Relaxed structures: P63/mcm Hf5Si3(10-10) on P63/mmc CuS(0001)

3 cells of Hf5Si3(10-10) on 11 of CuS(0001), with [1-213] along [5-4-10]; the film is strained by +4.8% and −0.2% in the plane and −1.4% along its normal. The learned potential PET-MAD placed the film on the substrate, for up to three pairs of terminations. DFT then relaxed up to 6 Å on each side of the interface, with the rest of the substrate held and the rest of the film rigid, and the same atoms of each slab alone.

The interface (66 Cu, 60 Hf, 66 S and 36 Si atoms), relaxed in r2SCAN+rVV10:
228
Lattice="-1.8775 9.7557 0 -13.1424 -3.2519 0 0 0 40.32" pbc="T T F"
S -11.271 -2.173 6.544
Cu -13.148 -1.089 6.529
Cu -9.393 -1.089 6.529
Cu -5.638 -1.089 6.529
S -13.148 1.079 6.544
S -9.393 1.079 6.544
S -5.638 1.079 6.544
S -1.883 1.079 6.544
Cu -11.271 2.163 6.529
Cu -7.516 2.163 6.529
Cu -3.761 2.163 6.529
S -11.271 4.331 6.544
S -7.516 4.331 6.544
S -3.761 4.331 6.544
Cu -13.148 5.415 6.529
Cu -9.393 5.415 6.529
Cu -5.638 5.415 6.529
Cu -1.883 5.415 6.529
S -9.393 7.582 6.544
S -5.638 7.582 6.544
S -1.883 7.582 6.544
Cu -3.761 8.667 6.529
Cu -11.262 -2.171 8.819
Cu -13.139 1.081 8.819
Cu -9.384 1.081 8.819
Cu -5.629 1.081 8.819
Cu -1.874 1.081 8.819
Cu -11.262 4.333 8.819
Cu -7.507 4.333 8.819
Cu -3.752 4.333 8.819
Cu -9.384 7.585 8.819
Cu -5.629 7.585 8.819
Cu -1.874 7.585 8.819
S -11.263 -0.004 9.56
S -7.508 -0.004 9.56
S -3.753 -0.004 9.56
S -13.141 3.248 9.56
S -9.386 3.248 9.56
S -5.631 3.248 9.56
S -1.876 3.248 9.56
S -11.263 6.5 9.56
S -7.508 6.5 9.56
S -3.753 6.5 9.56
S -1.876 9.752 9.56
S -11.265 0 11.657
S -7.51 0 11.657
S -3.755 0 11.657
S 0 0 11.657
S -13.142 3.252 11.657
S -9.387 3.252 11.657
S -5.632 3.252 11.657
S -1.877 3.252 11.657
S -11.265 6.504 11.657
S -7.51 6.504 11.657
S -3.755 6.504 11.657
Cu -13.142 -1.084 12.352
Cu -9.387 -1.084 12.352
Cu -5.632 -1.084 12.352
Cu -11.265 2.168 12.352
Cu -7.51 2.168 12.352
Cu -3.755 2.168 12.352
Cu -13.142 5.42 12.352
Cu -9.387 5.42 12.352
Cu -5.632 5.42 12.352
Cu -1.877 5.42 12.352
Cu -3.755 8.672 12.352
Cu -11.265 -2.168 14.675
S -13.142 -1.084 14.675
S -9.387 -1.084 14.675
S -5.632 -1.084 14.675
Cu -13.142 1.084 14.675
Cu -9.387 1.084 14.675
Cu -5.632 1.084 14.675
Cu -1.877 1.084 14.675
S -11.265 2.168 14.675
S -7.51 2.168 14.675
S -3.755 2.168 14.675
Cu -11.265 4.336 14.675
Cu -7.51 4.336 14.675
Cu -3.755 4.336 14.675
S -13.142 5.42 14.675
S -9.387 5.42 14.675
S -5.632 5.42 14.675
S -1.877 5.42 14.675
Cu -9.387 7.588 14.675
Cu -5.632 7.588 14.675
Cu -1.877 7.588 14.675
S -3.755 8.672 14.675
Cu -9.295 -1.198 16.964
Cu -5.78 -0.957 17.014
Cu -10.975 2.239 16.97
Cu -7.74 2.23 17.038
Cu -3.894 2.591 16.96
Cu -5.577 5.361 16.983
Cu -9.286 5.592 17.042
Cu -13.215 -1.138 17.059
Cu -1.688 5.211 17.178
Cu -13.057 5.449 17.236
S -3.645 6.362 17.423
S -11.136 0.044 17.521
S -7.327 6.606 17.64
S -12.984 3.215 17.718
S -5.859 3.308 17.709
S -11.166 6.495 17.7
S -4.037 0.395 17.853
S -1.922 3.106 17.885
S -9.341 3.537 17.921
S -7.609 0.139 17.953
S -12.682 -3.084 18.413
Cu -1.801 0.344 18.352
S -3.976 7.712 18.894
Cu -5.808 1.399 18.95
Cu -6.183 8.136 19.032
Cu -9.492 0.13 19.226
Cu -11.201 3.216 19.222
Cu -11.986 -1.107 19.291
Cu -13.736 2.251 19.581
Cu -7.013 5.873 19.766
S -4.101 4.488 20.37
S -9.151 6.518 20.394
S -9.983 -1.715 20.457
S -13.091 0.339 20.582
S -1.943 0.513 20.78
S -10.053 1.771 20.807
S -6.839 2.465 20.812
Cu -4.936 6.727 20.838
S -1.764 7.019 20.839
S -5.159 -0.475 20.862
S -11.827 4.621 20.882
Cu -13.766 6.687 20.888
Cu -3.564 2.361 21.047
Cu -8.541 4.405 21.073
Hf -10.914 -0.15 22.171
Hf -5.879 4.321 22.173
Hf -10.923 6.522 22.204
Hf -7.62 7.274 22.196
Hf -0.948 2.178 22.315
Hf -2.611 5.18 22.257
Hf -2.78 8.589 22.631
Hf -3.43 -0.137 22.74
Hf -5.916 0.993 22.775
Hf -8.431 2.027 22.775
Hf -10.905 3.177 22.801
Hf -13.409 4.259 22.814
Si -11.914 -2.702 23.223
Si -8.067 -0.705 23.241
Si -4.898 6.82 23.201
Si -13.067 1.524 23.319
Si -3.733 2.658 23.323
Si -8.707 4.794 23.345
Si -5.308 -1.049 24.615
Si -1.554 0.816 24.622
Si -10.277 1.109 24.621
Si -6.559 3.023 24.613
Si -11.521 5.188 24.635
Si -2.143 6.559 24.623
Hf -9.976 -1.726 24.954
Hf -12.472 -0.629 24.982
Hf -1.819 3.701 24.988
Hf -4.323 4.767 24.971
Hf -6.812 5.867 24.971
Hf -9.335 6.946 24.977
Hf -14.312 5.705 25.609
Hf -4.4 8.189 25.599
Hf -7.514 0.614 25.653
Hf -4.288 1.31 25.654
Hf -12.525 2.826 25.697
Hf -9.293 3.486 25.665
Si -11.579 -2.046 27.243
Si -8.357 -1.417 27.243
Hf -10.458 0.616 27.243
Si -13.363 0.751 27.243
Hf -1.34 1.342 27.243
Si -3.443 3.374 27.243
Hf -6.347 3.51 27.243
Si -8.449 5.542 27.243
Hf -11.353 5.678 27.243
Hf -2.322 6.035 27.243
Si -5.227 6.171 27.243
Hf -7.329 8.204 27.243
Hf -7.532 0.578 28.91
Hf -4.264 1.379 28.91
Hf -12.539 2.746 28.91
Hf -9.271 3.546 28.91
Hf -14.277 5.714 28.91
Hf -4.403 8.166 28.91
Hf -9.967 -1.731 29.486
Hf -12.471 -0.646 29.488
Hf -1.831 3.689 29.486
Hf -4.335 4.773 29.488
Hf -6.838 5.857 29.486
Hf -9.341 6.941 29.488
Si -5.265 -1.064 29.861
Si -1.524 0.851 29.86
Si -10.271 1.104 29.861
Si -6.531 3.019 29.86
Si -11.538 5.187 29.86
Si -2.136 6.523 29.861
Si -11.83 -2.68 31.319
Si -8.099 -0.785 31.322
Si -13.105 1.383 31.322
Si -3.695 2.74 31.319
Si -8.701 4.907 31.319
Si -4.969 6.803 31.322
Hf -3.395 -0.107 31.673
Hf -5.898 0.979 31.677
Hf -8.402 2.061 31.673
Hf -10.905 3.147 31.677
Hf -13.409 4.229 31.673
Hf -2.769 8.566 31.677
Hf -10.835 -0.26 32.299
Hf -0.962 2.213 32.3
Hf -5.969 4.381 32.3
Hf -2.699 5.16 32.299
Hf -10.976 6.549 32.3
Hf -7.706 7.328 32.299
Si -5 -0.445 33.907
Hf -7.845 -0.184 33.86
Si -1.789 0.234 33.904
Si -10.007 1.723 33.907
Hf -12.851 1.984 33.86
Hf -3.952 2.143 33.855
Si -6.795 2.402 33.904
Hf -8.959 4.311 33.855
Si -11.802 4.57 33.904
Hf -13.965 6.479 33.855
Si -1.871 7.143 33.907
Hf -4.715 7.404 33.86

The strained slab of P63/mcm Hf5Si3(10-10) alone (60 Hf and 36 Si atoms), relaxed in r2SCAN+rVV10:
96
Lattice="-1.8775 9.7557 0 -13.1424 -3.2519 0 0 0 25.6" pbc="T T F"
Hf -10.785 -0.114 7.087
Hf -1.013 2.094 7.087
Hf -6.02 4.262 7.087
Hf -2.65 5.306 7.087
Hf -11.026 6.43 7.087
Hf -7.656 7.473 7.087
Si -11.835 -2.65 7.533
Si -8.099 -0.79 7.531
Hf -3.396 -0.094 7.466
Hf -5.899 0.99 7.47
Si -13.106 1.378 7.531
Hf -8.403 2.074 7.466
Si -3.699 2.769 7.533
Hf -10.906 3.158 7.47
Hf -13.409 4.242 7.466
Si -8.706 4.937 7.533
Si -4.97 6.798 7.531
Hf -2.77 8.578 7.47
Si -5.24 -0.993 9.345
Si -1.553 0.805 9.345
Si -10.246 1.175 9.345
Si -6.56 2.973 9.345
Si -11.566 5.141 9.345
Si -2.111 6.595 9.345
Hf -9.967 -1.72 9.585
Hf -12.471 -0.636 9.596
Hf -1.831 3.7 9.585
Hf -4.335 4.784 9.596
Hf -6.838 5.868 9.585
Hf -9.341 6.952 9.596
Hf -7.542 0.554 10.181
Hf -4.257 1.426 10.181
Hf -12.549 2.722 10.181
Hf -9.263 3.594 10.181
Hf -14.27 5.762 10.181
Hf -4.413 8.142 10.181
Si -11.579 -2.035 11.89
Si -8.357 -1.405 11.89
Hf -10.458 0.627 11.89
Si -13.363 0.763 11.89
Hf -1.34 1.353 11.89
Si -3.443 3.385 11.89
Hf -6.347 3.521 11.89
Si -8.45 5.553 11.89
Hf -11.354 5.689 11.89
Hf -2.322 6.047 11.89
Si -5.228 6.182 11.89
Hf -7.329 8.215 11.89
Hf -7.533 0.589 13.556
Hf -4.264 1.39 13.557
Hf -12.539 2.757 13.556
Hf -9.271 3.558 13.557
Hf -14.277 5.726 13.557
Hf -4.404 8.177 13.556
Hf -9.967 -1.719 14.133
Hf -12.471 -0.635 14.135
Hf -1.832 3.701 14.133
Hf -4.335 4.785 14.135
Hf -6.838 5.869 14.133
Hf -9.342 6.953 14.135
Si -5.265 -1.053 14.508
Si -1.525 0.862 14.507
Si -10.271 1.115 14.508
Si -6.531 3.03 14.507
Si -11.538 5.198 14.507
Si -2.136 6.535 14.508
Si -11.831 -2.669 15.966
Si -8.099 -0.773 15.969
Si -13.105 1.395 15.969
Si -3.695 2.751 15.966
Si -8.701 4.919 15.966
Si -4.97 6.814 15.969
Hf -3.396 -0.095 16.32
Hf -5.898 0.99 16.324
Hf -8.402 2.073 16.32
Hf -10.905 3.158 16.324
Hf -13.409 4.241 16.32
Hf -2.769 8.578 16.324
Hf -10.835 -0.248 16.945
Hf -0.963 2.224 16.946
Hf -5.969 4.392 16.946
Hf -2.699 5.171 16.945
Hf -10.976 6.56 16.946
Hf -7.706 7.339 16.945
Hf -7.845 -0.173 18.507
Hf -12.851 1.995 18.507
Hf -3.952 2.154 18.502
Hf -8.959 4.322 18.502
Hf -13.965 6.49 18.502
Hf -4.716 7.415 18.507
Si -5 -0.434 18.554
Si -1.789 0.246 18.551
Si -10.007 1.734 18.554
Si -6.795 2.414 18.551
Si -11.802 4.582 18.551
Si -1.871 7.154 18.554

The interface (66 Cu, 60 Hf, 66 S and 36 Si atoms), relaxed in r2SCAN+rVV10:
228
Lattice="-1.8775 9.7557 0 -13.1424 -3.2519 0 0 0 40.32" pbc="T T F"
Cu -13.167 -1.096 6.73
Cu -9.412 -1.096 6.73
Cu -5.657 -1.096 6.73
Cu -11.29 2.156 6.73
Cu -7.535 2.156 6.73
Cu -3.78 2.156 6.73
Cu -13.167 5.407 6.73
Cu -9.412 5.407 6.73
Cu -5.657 5.408 6.73
Cu -1.903 5.407 6.73
Cu -3.78 8.659 6.73
S -11.289 -0.013 6.929
S -7.534 -0.013 6.929
S -3.779 -0.013 6.929
S -13.166 3.238 6.929
S -9.411 3.238 6.929
S -5.656 3.238 6.929
S -1.901 3.238 6.929
S -11.289 6.49 6.929
S -7.534 6.49 6.929
S -3.779 6.49 6.929
S -1.901 9.742 6.929
S -11.288 0.001 9.115
S -7.533 0.001 9.115
S -3.778 0.001 9.115
S -0.023 0.001 9.115
S -13.165 3.253 9.115
S -9.41 3.253 9.115
S -5.655 3.253 9.115
S -1.901 3.253 9.115
S -11.288 6.505 9.115
S -7.533 6.505 9.115
S -3.778 6.505 9.115
Cu -11.289 -2.167 9.803
Cu -13.166 1.084 9.803
Cu -9.412 1.084 9.803
Cu -5.657 1.084 9.803
Cu -1.902 1.084 9.803
Cu -11.289 4.336 9.803
Cu -7.534 4.336 9.803
Cu -3.779 4.336 9.803
Cu -9.412 7.588 9.803
Cu -5.657 7.588 9.803
Cu -1.902 7.588 9.803
S -11.265 -2.168 12.11
Cu -13.142 -1.084 12.11
Cu -9.387 -1.084 12.11
Cu -5.632 -1.084 12.11
S -13.142 1.084 12.11
S -9.387 1.084 12.11
S -5.632 1.084 12.11
S -1.877 1.084 12.11
Cu -11.265 2.168 12.11
Cu -7.51 2.168 12.11
Cu -3.755 2.168 12.11
S -11.265 4.336 12.11
S -7.51 4.336 12.11
S -3.755 4.336 12.11
Cu -13.142 5.42 12.11
Cu -9.387 5.42 12.11
Cu -5.632 5.42 12.11
Cu -1.877 5.42 12.11
S -9.387 7.588 12.11
S -5.632 7.588 12.11
S -1.877 7.588 12.11
Cu -3.755 8.672 12.11
Cu -11.265 -2.168 14.434
Cu -13.142 1.084 14.434
Cu -9.387 1.084 14.434
Cu -5.632 1.084 14.434
Cu -1.877 1.084 14.434
Cu -11.265 4.336 14.434
Cu -7.51 4.336 14.434
Cu -3.755 4.336 14.434
Cu -9.387 7.588 14.434
Cu -5.632 7.588 14.434
Cu -1.877 7.588 14.434
S -11.265 0 15.129
S -7.51 0 15.129
S -3.755 0 15.129
S 0 0 15.129
S -13.142 3.252 15.129
S -9.387 3.252 15.129
S -5.632 3.252 15.129
S -1.877 3.252 15.129
S -11.265 6.504 15.129
S -7.51 6.504 15.129
S -3.755 6.504 15.129
Cu -12.45 6.166 17.093
S -7.429 -0.097 17.216
S -11.071 -0.014 17.202
S -1.848 3.11 17.239
S -12.892 3.393 17.237
S -3.754 6.666 17.222
S -3.68 0.004 17.298
S -9.225 3.107 17.261
S -5.618 3.189 17.271
S -7.448 6.441 17.259
S -14.764 6.496 17.251
Cu -9.24 -1.333 17.603
Cu -5.574 5.356 17.831
Cu -13.03 -1.071 17.864
Cu -5.522 -1.118 17.893
Cu -7.39 2.004 18.05
Cu -11.084 2.14 18.054
Cu -3.785 2.151 18.087
Cu -3.601 8.855 18.118
Cu -13.547 1.431 18.177
Cu -2.99 4.771 18.178
Cu -8.995 5.096 18.154
Cu -1.714 7.118 18.242
S -10.797 6.365 18.577
Cu -11.073 -2.02 19.07
Cu -12.495 5.118 19.527
Cu -6.586 6.936 19.73
S -6.543 -1.615 20.026
S -12.806 -0.055 20.042
S -4.805 5.704 20.04
S -9.645 -0.477 20.118
S -1.761 5.485 20.072
S -11.674 3.161 20.223
S -7.177 1.754 20.433
S -3.755 2.379 20.423
S -8.7 4.647 20.484
S -14.075 6.442 20.536
S -4.16 9.124 20.458
Cu -4.751 -0.516 20.84
Cu -9.996 1.665 20.778
Cu -11.01 6.831 20.789
Cu -2.12 7.569 20.754
Cu -1.48 2.336 20.893
Cu -6.451 4.517 20.892
Hf -11.346 -1.089 21.937
Hf -7.91 -0.242 21.933
Hf -13.1 1.858 21.891
Hf -3.325 4.423 21.922
Hf -8.207 6.537 22.07
Hf -4.885 7.335 22.087
Hf -10.571 4.194 22.321
Hf -5.565 2.052 22.421
Hf -3.1 0.928 22.538
Hf -8.109 3.073 22.51
Hf -0.624 -0.125 22.562
Hf -13.086 5.311 22.551
Si -10.261 1.396 23.041
Si -2.139 6.859 23.015
Si -10.895 7.008 23.024
Si -5.262 -0.704 23.092
Si -0.934 2.629 23.081
Si -5.933 4.785 23.111
Si -3.717 2.993 24.341
Si -12.409 3.225 24.302
Si -11.857 -2.428 24.363
Si -7.422 1.079 24.352
Si -8.722 5.117 24.362
Si -4.322 8.686 24.404
Hf -7.148 -1.751 24.725
Hf -9.649 -0.669 24.709
Hf -12.168 0.404 24.697
Hf -1.528 4.763 24.682
Hf -4.031 5.829 24.725
Hf -6.531 6.917 24.746
Hf -4.689 0.609 25.398
Hf -1.479 1.304 25.405
Hf -9.707 2.745 25.366
Hf -6.488 3.459 25.398
Hf -14.704 4.932 25.374
Hf -11.48 5.636 25.355
Si -8.764 -2.072 26.986
Hf -11.668 -1.936 26.985
Si -13.771 0.096 26.986
Hf -7.643 0.589 26.986
Si -10.549 0.725 26.986
Hf -12.65 2.757 26.986
Hf -3.532 3.483 26.985
Si -5.635 5.515 26.986
Hf -8.539 5.652 26.985
Si -2.413 6.145 26.986
Hf -4.514 8.177 26.986
Si -7.42 8.312 26.986
Hf -4.718 0.552 28.652
Hf -1.45 1.352 28.652
Hf -9.725 2.72 28.652
Hf -6.456 3.52 28.652
Hf -11.463 5.688 28.652
Hf -1.589 8.139 28.652
Hf -7.153 -1.757 29.228
Hf -9.656 -0.673 29.231
Hf -12.159 0.411 29.228
Hf -1.52 4.747 29.231
Hf -4.024 5.831 29.228
Hf -6.527 6.915 29.231
Si -11.852 -2.427 29.602
Si -7.457 1.077 29.604
Si -3.717 2.992 29.602
Si -12.463 3.245 29.604
Si -8.723 5.16 29.602
Si -4.328 8.665 29.604
Si -5.284 -0.811 31.065
Si -10.291 1.357 31.065
Si -0.88 2.713 31.062
Si -5.887 4.881 31.062
Si -2.155 6.776 31.065
Si -10.893 7.049 31.062
Hf -0.581 -0.133 31.416
Hf -3.084 0.952 31.42
Hf -5.588 2.035 31.416
Hf -8.09 3.12 31.42
Hf -10.594 4.203 31.416
Hf -13.097 5.288 31.42
Hf -11.29 -1.065 32.042
Hf -8.02 -0.286 32.041
Hf -13.027 1.882 32.041
Hf -3.155 4.355 32.042
Hf -8.161 6.522 32.042
Hf -4.891 7.302 32.041
Si -2.186 -0.472 33.65
Hf -5.03 -0.21 33.603
Si -7.192 1.696 33.65
Hf -10.037 1.957 33.603
Hf -1.137 2.117 33.598
Si -3.981 2.376 33.647
Si -12.199 3.864 33.65
Hf -6.144 4.284 33.598
Si -8.987 4.544 33.647
Hf -11.151 6.452 33.598
Si -13.994 6.712 33.647
Hf -1.901 7.377 33.603

The interface (66 Cu, 60 Hf, 66 S and 36 Si atoms), relaxed in r2SCAN+rVV10:
228
Lattice="-1.8775 9.7557 0 -13.1424 -3.2519 0 0 0 40.32" pbc="T T F"
Cu -13.167 -1.096 6.602
Cu -9.412 -1.096 6.602
Cu -5.657 -1.096 6.602
Cu -11.29 2.156 6.602
Cu -7.535 2.156 6.602
Cu -3.78 2.156 6.602
Cu -13.167 5.407 6.602
Cu -9.412 5.407 6.602
Cu -5.657 5.408 6.602
Cu -1.903 5.407 6.602
Cu -3.78 8.659 6.602
S -11.289 -0.013 6.801
S -7.534 -0.013 6.801
S -3.779 -0.013 6.801
S -13.166 3.238 6.801
S -9.411 3.238 6.801
S -5.656 3.238 6.801
S -1.901 3.238 6.801
S -11.289 6.49 6.801
S -7.534 6.49 6.801
S -3.779 6.49 6.801
S -1.901 9.742 6.801
S -11.288 0.001 8.988
S -7.533 0.001 8.988
S -3.778 0.001 8.988
S -0.023 0.001 8.988
S -13.165 3.253 8.988
S -9.41 3.253 8.988
S -5.655 3.253 8.988
S -1.901 3.253 8.988
S -11.288 6.505 8.988
S -7.533 6.505 8.988
S -3.778 6.505 8.988
Cu -11.289 -2.167 9.675
Cu -13.166 1.084 9.675
Cu -9.412 1.084 9.675
Cu -5.657 1.084 9.675
Cu -1.902 1.084 9.675
Cu -11.289 4.336 9.675
Cu -7.534 4.336 9.675
Cu -3.779 4.336 9.675
Cu -9.412 7.588 9.675
Cu -5.657 7.588 9.675
Cu -1.902 7.588 9.675
S -11.265 -2.168 11.983
Cu -13.142 -1.084 11.983
Cu -9.387 -1.084 11.983
Cu -5.632 -1.084 11.983
S -13.142 1.084 11.983
S -9.387 1.084 11.983
S -5.632 1.084 11.983
S -1.877 1.084 11.983
Cu -11.265 2.168 11.983
Cu -7.51 2.168 11.983
Cu -3.755 2.168 11.983
S -11.265 4.336 11.983
S -7.51 4.336 11.983
S -3.755 4.336 11.983
Cu -13.142 5.42 11.983
Cu -9.387 5.42 11.983
Cu -5.632 5.42 11.983
Cu -1.877 5.42 11.983
S -9.387 7.588 11.983
S -5.632 7.588 11.983
S -1.877 7.588 11.983
Cu -3.755 8.672 11.983
Cu -11.265 -2.168 14.306
Cu -13.142 1.084 14.306
Cu -9.387 1.084 14.306
Cu -5.632 1.084 14.306
Cu -1.877 1.084 14.306
Cu -11.265 4.336 14.306
Cu -7.51 4.336 14.306
Cu -3.755 4.336 14.306
Cu -9.387 7.588 14.306
Cu -5.632 7.588 14.306
Cu -1.877 7.588 14.306
S -11.265 0 15.001
S -7.51 0 15.001
S -3.755 0 15.001
S 0 0 15.001
S -13.142 3.252 15.001
S -9.387 3.252 15.001
S -5.632 3.252 15.001
S -1.877 3.252 15.001
S -11.265 6.504 15.001
S -7.51 6.504 15.001
S -3.755 6.504 15.001
S -7.494 -0.038 17.129
S -3.749 0.047 17.136
S -0.021 0.025 17.102
S -9.317 3.246 17.107
S -13.165 3.285 17.103
S -5.647 3.293 17.108
S -1.912 3.286 17.076
S -11.251 6.463 17.092
S -7.533 6.503 17.119
S -3.765 6.53 17.155
S -11.183 -0.007 17.269
Cu -13.134 -1.017 17.494
Cu -11.24 2.238 17.463
Cu -13.145 5.451 17.686
Cu -9.306 -1.154 17.833
Cu -5.601 -1.097 17.78
Cu -7.466 2.103 17.822
Cu -3.771 2.219 17.774
Cu -9.376 5.403 17.765
Cu -5.644 5.467 17.791
Cu -1.924 5.468 17.776
Cu -3.764 8.694 17.836
Cu -12.302 0.873 19.253
Cu -5.337 1.052 19.36
Cu -5.327 7.559 19.651
Cu -8.549 0.479 19.845
S -1.211 4.624 19.78
S -13.619 5.634 19.885
S -9.497 4.816 19.979
S -9.092 -1.711 20.05
S -3.704 2.506 20.075
S -5.854 5.397 20.066
S -5.354 -1.002 20.175
S -7.121 2.155 20.185
S -3.661 8.921 20.21
S -10.515 1.604 20.339
Cu -14.156 3.439 20.657
Cu -11.733 4.828 20.716
Cu -2.159 1.29 21.07
Cu -10.747 -2.607 21.445
Cu -7.705 5.132 21.431
Cu -4.523 4.124 21.461
Cu -9.935 6.388 21.523
S -13.252 -1.446 21.887
Hf -4.765 1.414 22.115
Hf -9.791 3.554 22.14
Hf -14.841 5.652 22.119
Hf -13.816 1.054 22.181
Si -5.909 -1.336 22.281
Si -7.629 1.616 22.308
Si -2.737 6.292 22.314
Hf -5.554 6.47 22.27
Hf -8.767 -1.007 22.355
Si -2.678 -0.597 22.355
Si -10.906 0.948 22.386
Si -12.585 3.574 22.417
Hf -11.762 5.763 23.839
Hf -11.604 -1.121 23.868
Hf -1.779 1.408 23.917
Hf -6.735 3.621 23.852
Hf -8.525 6.46 23.871
Hf -3.494 4.327 23.959
Hf -6.696 0.177 24.397
Hf -4.247 -0.97 24.453
Hf -9.211 1.269 24.459
Hf -11.747 2.279 24.54
Hf -14.239 3.421 24.499
Hf -3.585 7.769 24.458
Si -4.495 1.89 24.812
Si -9.543 4.07 24.831
Si -14.529 6.228 24.838
Si -8.902 -1.587 24.917
Si -0.806 3.827 24.868
Si -5.756 5.984 24.883
Si -2.369 0.009 26.312
Si -11.056 0.266 26.313
Si -7.347 2.179 26.299
Si -12.345 4.351 26.306
Si -2.962 5.72 26.326
Si -7.98 7.891 26.307
Hf -13.286 -1.471 26.649
Hf -10.793 -2.577 26.673
Hf -2.655 2.845 26.693
Hf -5.157 3.932 26.671
Hf -7.654 5.024 26.658
Hf -10.157 6.107 26.67
Hf -8.35 -0.247 27.262
Hf -5.082 0.554 27.263
Hf -13.356 1.921 27.262
Hf -10.089 2.722 27.263
Hf -5.221 7.34 27.262
Hf -1.953 8.142 27.263
Si -12.395 -2.871 28.929
Si -9.173 -2.241 28.93
Hf -11.274 -0.209 28.93
Hf -2.156 0.517 28.929
Si -4.259 2.549 28.929
Hf -7.163 2.685 28.929
Si -1.037 3.178 28.93
Si -9.266 4.717 28.929
Hf -12.169 4.853 28.929
Hf -3.138 5.211 28.93
Si -6.043 5.346 28.93
Hf -8.145 7.379 28.93
Hf -8.358 -0.272 30.618
Hf -5.074 0.578 30.618
Hf -13.364 1.896 30.618
Hf -10.081 2.746 30.618
Hf -5.229 7.316 30.618
Hf -1.945 8.166 30.618
Hf -10.783 -2.555 31.219
Hf -13.286 -1.472 31.22
Hf -2.647 2.865 31.219
Hf -5.151 3.948 31.22
Hf -7.654 5.032 31.219
Hf -10.157 6.115 31.22
Si -2.365 -0.024 31.483
Si -11.066 0.333 31.483
Si -7.372 2.144 31.483
Si -12.379 4.312 31.483
Si -2.93 5.752 31.483
Si -7.936 7.92 31.483
Si -8.928 -1.633 33.212
Si -4.496 1.938 33.204
Si -0.792 3.787 33.212
Si -9.502 4.106 33.204
Si -5.799 5.955 33.212
Si -14.509 6.273 33.204
Hf -4.213 -0.935 33.343
Hf -6.713 0.152 33.338
Hf -9.22 1.233 33.343
Hf -11.72 2.32 33.338
Hf -14.226 3.401 33.343
Hf -3.584 7.739 33.338
Hf -11.602 -0.941 33.773
Hf -1.827 1.249 33.774
Hf -6.833 3.417 33.774
Hf -3.466 4.479 33.773
Hf -11.84 5.585 33.774
Hf -8.473 6.647 33.773

The strained slab of P63/mcm Hf5Si3(10-10) alone (60 Hf and 36 Si atoms), relaxed in r2SCAN+rVV10:
96
Lattice="-1.8775 9.7557 0 -13.1424 -3.2519 0 0 0 25.6" pbc="T T F"
Si -5.85 -1.257 7.039
Si -2.643 -0.623 7.038
Si -10.856 0.911 7.039
Si -7.651 1.543 7.038
Si -12.657 3.71 7.038
Si -2.72 6.33 7.039
Hf -8.697 -1.019 7.089
Hf -13.704 1.148 7.089
Hf -4.803 1.306 7.089
Hf -9.81 3.474 7.089
Hf -14.816 5.641 7.089
Hf -5.567 6.571 7.089
Hf -11.688 -1.084 8.653
Hf -1.812 1.37 8.653
Hf -6.818 3.537 8.653
Hf -3.552 4.336 8.653
Hf -11.825 5.705 8.653
Hf -8.559 6.504 8.653
Hf -4.247 -0.941 9.276
Hf -6.75 0.143 9.279
Hf -9.254 1.227 9.276
Hf -11.757 2.311 9.279
Hf -14.26 3.395 9.276
Hf -3.621 7.731 9.279
Si -8.953 -1.626 9.625
Si -4.547 1.912 9.626
Si -0.817 3.794 9.626
Si -9.553 4.08 9.626
Si -5.824 5.961 9.625
Si -14.56 6.248 9.626
Si -2.378 0.006 11.093
Si -11.123 0.28 11.093
Si -7.385 2.174 11.093
Si -12.391 4.342 11.093
Si -2.987 5.7 11.093
Si -7.994 7.868 11.093
Hf -13.321 -1.483 11.448
Hf -5.186 3.937 11.448
Hf -10.192 6.105 11.448
Hf -10.818 -2.567 11.451
Hf -2.682 2.853 11.451
Hf -7.689 5.021 11.451
Hf -8.384 -0.258 12.043
Hf -5.116 0.544 12.044
Hf -13.391 1.91 12.043
Hf -10.123 2.712 12.044
Hf -5.255 7.33 12.043
Hf -1.987 8.132 12.044
Si -12.429 -2.881 13.71
Si -9.207 -2.252 13.71
Hf -11.308 -0.219 13.71
Hf -2.191 0.507 13.71
Si -4.293 2.539 13.71
Hf -7.197 2.675 13.71
Si -1.071 3.168 13.71
Si -9.3 4.707 13.71
Hf -12.204 4.843 13.71
Hf -3.172 5.2 13.71
Si -6.078 5.336 13.71
Hf -8.179 7.368 13.71
Hf -8.392 -0.282 15.399
Hf -5.108 0.568 15.399
Hf -13.399 1.886 15.399
Hf -10.115 2.736 15.399
Hf -5.263 7.305 15.399
Hf -1.979 8.156 15.399
Hf -10.818 -2.566 16
Hf -13.321 -1.483 16
Hf -2.682 2.854 16
Hf -5.185 3.937 16
Hf -7.688 5.022 16
Hf -10.192 6.105 16
Si -2.4 -0.034 16.264
Si -11.1 0.322 16.264
Si -7.406 2.134 16.264
Si -12.413 4.302 16.264
Si -2.964 5.742 16.264
Si -7.971 7.91 16.264
Si -8.962 -1.643 17.993
Si -4.53 1.927 17.985
Si -0.827 3.776 17.993
Si -9.537 4.095 17.985
Si -5.833 5.944 17.993
Si -14.543 6.263 17.985
Hf -4.247 -0.945 18.124
Hf -6.747 0.141 18.119
Hf -9.254 1.222 18.124
Hf -11.754 2.309 18.119
Hf -14.261 3.39 18.124
Hf -3.618 7.729 18.119
Hf -11.636 -0.951 18.554
Hf -1.861 1.238 18.555
Hf -6.868 3.406 18.555
Hf -3.5 4.469 18.554
Hf -11.874 5.574 18.555
Hf -8.507 6.637 18.554
